Relaxed structures from a DFT study of the reaction BH3(g) → BH2* + H* (dissociative adsorption) at the two atoms of one dimer (bare Si and bare Si) on clean Si(001)-2×1, strained by −1.5% in its plane

They can include metastable forms and reference structures, such as a clean host or a free molecule. Learned potentials proposed many of the starting structures, and made any amorphous part.

A slab (BH35Si112), relaxed in r2SCAN+rVV10 with the first 64 atoms held:
148
Lattice="15.1441 0 0 0 15.1441 0 0 0 25" pbc="T T F"
H 1.893 0.771 6
H 5.679 0.771 6
H 9.465 0.771 6
H 13.251 0.771 6
H 1.893 3.015 6
H 5.679 3.015 6
H 9.465 3.015 6
H 13.251 3.015 6
H 1.893 4.557 6
H 5.679 4.557 6
H 9.465 4.557 6
H 13.251 4.557 6
H 1.893 6.801 6
H 5.679 6.801 6
H 9.465 6.801 6
H 13.251 6.801 6
H 1.893 8.343 6
H 5.679 8.343 6
H 9.465 8.343 6
H 13.251 8.343 6
H 1.893 10.587 6
H 5.679 10.587 6
H 9.465 10.587 6
H 13.251 10.587 6
H 1.893 12.129 6
H 5.679 12.129 6
H 9.465 12.129 6
H 13.251 12.129 6
H 1.893 14.373 6
H 5.679 14.373 6
H 9.465 14.373 6
H 13.251 14.373 6
Si 1.893 1.893 6.98
Si 5.679 1.893 6.98
Si 9.465 1.893 6.98
Si 13.251 1.893 6.98
Si 1.893 5.679 6.98
Si 5.679 5.679 6.98
Si 9.465 5.679 6.98
Si 13.251 5.679 6.98
Si 1.893 9.465 6.98
Si 5.679 9.465 6.98
Si 9.465 9.465 6.98
Si 13.251 9.465 6.98
Si 1.893 13.251 6.98
Si 5.679 13.251 6.98
Si 9.465 13.251 6.98
Si 13.251 13.251 6.98
Si 0 1.893 8.354
Si 3.786 1.893 8.354
Si 7.572 1.893 8.354
Si 11.358 1.893 8.354
Si 0 5.679 8.354
Si 3.786 5.679 8.354
Si 7.572 5.679 8.354
Si 11.358 5.679 8.354
Si 0 9.465 8.354
Si 3.786 9.465 8.354
Si 7.572 9.465 8.354
Si 11.358 9.465 8.354
Si 0 13.251 8.354
Si 3.786 13.251 8.354
Si 7.572 13.251 8.354
Si 11.358 13.251 8.354
Si 3.846 0.001 9.723
Si 7.55 0.004 9.719
Si 11.422 0.001 9.724
Si 15.124 0 9.726
Si 3.806 3.786 9.727
Si 7.511 3.786 9.728
Si 11.374 3.786 9.728
Si 15.081 3.786 9.725
Si 3.846 7.571 9.723
Si 7.55 7.569 9.719
Si 11.422 7.57 9.724
Si 15.124 7.572 9.726
Si 3.806 11.358 9.728
Si 7.52 11.358 9.73
Si 11.379 11.358 9.727
Si 15.078 11.358 9.729
Si 1.919 -0.001 11
Si 9.486 0.008 10.989
Si 1.866 3.785 11.001
Si 9.437 3.786 11.01
Si 1.919 7.572 11
Si 9.486 7.565 10.989
Si 1.866 11.357 11.002
Si 9.448 11.358 11.014
Si 5.706 0.006 11.186
Si 13.279 -0.001 11.195
Si 5.654 3.786 11.198
Si 13.223 3.786 11.194
Si 5.706 7.566 11.186
Si 13.279 7.573 11.196
Si 5.659 11.358 11.194
Si 13.22 11.358 11.205
Si 1.896 1.892 12.346
Si 1.897 5.679 12.345
Si 9.491 9.446 12.331
Si 1.893 9.464 12.348
Si 1.894 13.251 12.347
Si 9.491 13.271 12.33
Si 9.47 1.889 12.351
Si 9.47 5.683 12.35
Si 5.683 1.891 12.617
Si 13.254 1.893 12.613
Si 5.683 5.681 12.618
Si 13.254 5.679 12.614
Si 5.671 9.456 12.604
Si 13.243 9.459 12.624
Si 5.671 13.26 12.604
Si 13.243 13.257 12.625
Si 3.691 1.78 13.891
Si 11.268 1.781 13.895
Si 0.101 2.004 13.889
Si 7.674 2.011 13.9
Si 0.102 5.565 13.888
Si 7.675 5.561 13.899
Si 3.691 5.794 13.891
Si 11.267 5.794 13.896
Si 11.239 9.335 13.886
Si 3.688 9.35 13.892
Si 7.678 9.485 13.852
Si 0.096 9.575 13.89
Si 0.097 13.138 13.89
Si 7.679 13.231 13.851
Si 3.688 13.368 13.892
Si 11.238 13.384 13.886
Si 2.801 3.787 14.63
Si 10.372 3.787 14.627
Si 0.993 7.571 14.629
Si 2.801 11.359 14.63
Si 0.992 15.142 14.63
Si 8.613 0.042 14.661
Si 8.613 7.53 14.661
Si 10.59 11.359 14.849
Si 8.237 11.358 15.121
Si 3.206 0.003 15.394
Si 10.821 0.01 15.419
Si 0.587 3.785 15.388
Si 8.16 3.786 15.393
Si 3.207 7.571 15.393
Si 10.821 7.564 15.42
Si 0.586 11.357 15.387
H 10.778 11.359 16.446
B 9.403 11.36 16.784
H 9.394 10.32 17.376
H 9.393 12.403 17.371

A slab (BH35Si112), relaxed in r2SCAN+rVV10 with the first 64 atoms held:
148
Lattice="15.1441 0 0 0 15.1441 0 0 0 25" pbc="T T F"
H 1.893 0.771 6
H 5.679 0.771 6
H 9.465 0.771 6
H 13.251 0.771 6
H 1.893 3.015 6
H 5.679 3.015 6
H 9.465 3.015 6
H 13.251 3.015 6
H 1.893 4.557 6
H 5.679 4.557 6
H 9.465 4.557 6
H 13.251 4.557 6
H 1.893 6.801 6
H 5.679 6.801 6
H 9.465 6.801 6
H 13.251 6.801 6
H 1.893 8.343 6
H 5.679 8.343 6
H 9.465 8.343 6
H 13.251 8.343 6
H 1.893 10.587 6
H 5.679 10.587 6
H 9.465 10.587 6
H 13.251 10.587 6
H 1.893 12.129 6
H 5.679 12.129 6
H 9.465 12.129 6
H 13.251 12.129 6
H 1.893 14.373 6
H 5.679 14.373 6
H 9.465 14.373 6
H 13.251 14.373 6
Si 1.893 1.893 6.98
Si 5.679 1.893 6.98
Si 9.465 1.893 6.98
Si 13.251 1.893 6.98
Si 1.893 5.679 6.98
Si 5.679 5.679 6.98
Si 9.465 5.679 6.98
Si 13.251 5.679 6.98
Si 1.893 9.465 6.98
Si 5.679 9.465 6.98
Si 9.465 9.465 6.98
Si 13.251 9.465 6.98
Si 1.893 13.251 6.98
Si 5.679 13.251 6.98
Si 9.465 13.251 6.98
Si 13.251 13.251 6.98
Si 0 1.893 8.354
Si 3.786 1.893 8.354
Si 7.572 1.893 8.354
Si 11.358 1.893 8.354
Si 0 5.679 8.354
Si 3.786 5.679 8.354
Si 7.572 5.679 8.354
Si 11.358 5.679 8.354
Si 0 9.465 8.354
Si 3.786 9.465 8.354
Si 7.572 9.465 8.354
Si 11.358 9.465 8.354
Si 0 13.251 8.354
Si 3.786 13.251 8.354
Si 7.572 13.251 8.354
Si 11.358 13.251 8.354
Si 3.848 0 9.725
Si 7.557 0 9.728
Si 11.42 0 9.728
Si 15.123 0 9.73
Si 3.808 3.786 9.726
Si 7.51 3.785 9.724
Si 11.379 3.783 9.719
Si 15.087 3.784 9.722
Si 3.851 7.572 9.729
Si 7.547 7.572 9.727
Si 11.405 7.572 9.729
Si 15.125 7.572 9.729
Si 3.808 11.358 9.726
Si 7.51 11.36 9.724
Si 11.38 11.361 9.719
Si 15.087 11.36 9.722
Si 1.919 0 11.003
Si 9.495 0 11.011
Si 1.869 3.786 11
Si 9.445 3.78 10.992
Si 1.921 7.572 11.004
Si 9.478 7.572 11.014
Si 1.869 11.358 11.001
Si 9.445 11.364 10.991
Si 5.706 0.001 11.192
Si 13.274 0 11.203
Si 5.653 3.79 11.197
Si 13.226 3.776 11.183
Si 5.706 7.572 11.206
Si 13.267 7.573 11.191
Si 5.653 11.354 11.197
Si 13.226 11.369 11.183
Si 1.89 1.894 12.347
Si 1.894 5.677 12.348
Si 9.416 5.662 12.333
Si 1.895 9.467 12.349
Si 9.416 9.482 12.333
Si 1.89 13.25 12.347
Si 9.458 1.896 12.353
Si 9.458 13.247 12.351
Si 5.674 1.893 12.61
Si 13.244 1.896 12.621
Si 5.693 5.674 12.628
Si 13.27 5.668 12.596
Si 5.693 9.47 12.626
Si 13.269 9.477 12.597
Si 13.244 13.248 12.624
Si 5.674 13.253 12.609
Si 11.257 5.652 13.834
Si 11.256 9.494 13.836
Si 3.686 1.784 13.89
Si 11.252 1.774 13.906
Si 0.094 2.006 13.891
Si 7.658 2.002 13.894
Si 0.1 5.559 13.892
Si 7.69 5.599 13.904
Si 3.693 5.792 13.89
Si 3.694 9.354 13.889
Si 7.689 9.544 13.903
Si 0.1 9.583 13.892
Si 0.095 13.135 13.892
Si 7.658 13.141 13.892
Si 3.686 13.365 13.89
Si 11.25 13.37 13.906
Si 0.985 -0.001 14.629
Si 8.554 0 14.63
Si 2.795 3.79 14.632
Si 0.983 7.571 14.626
Si 2.801 11.357 14.633
Si 10.277 3.727 14.664
Si 10.271 11.418 14.666
Si 10.443 7.573 14.853
Si 8.114 7.572 15.101
Si 3.199 0.002 15.386
Si 10.767 0 15.398
Si 0.579 3.782 15.396
Si 8.074 3.788 15.403
Si 3.196 7.573 15.383
Si 0.583 11.359 15.396
Si 8.066 11.356 15.403
H 10.689 7.572 16.434
B 9.293 7.573 16.773
H 9.315 6.533 17.366
H 9.315 8.614 17.364
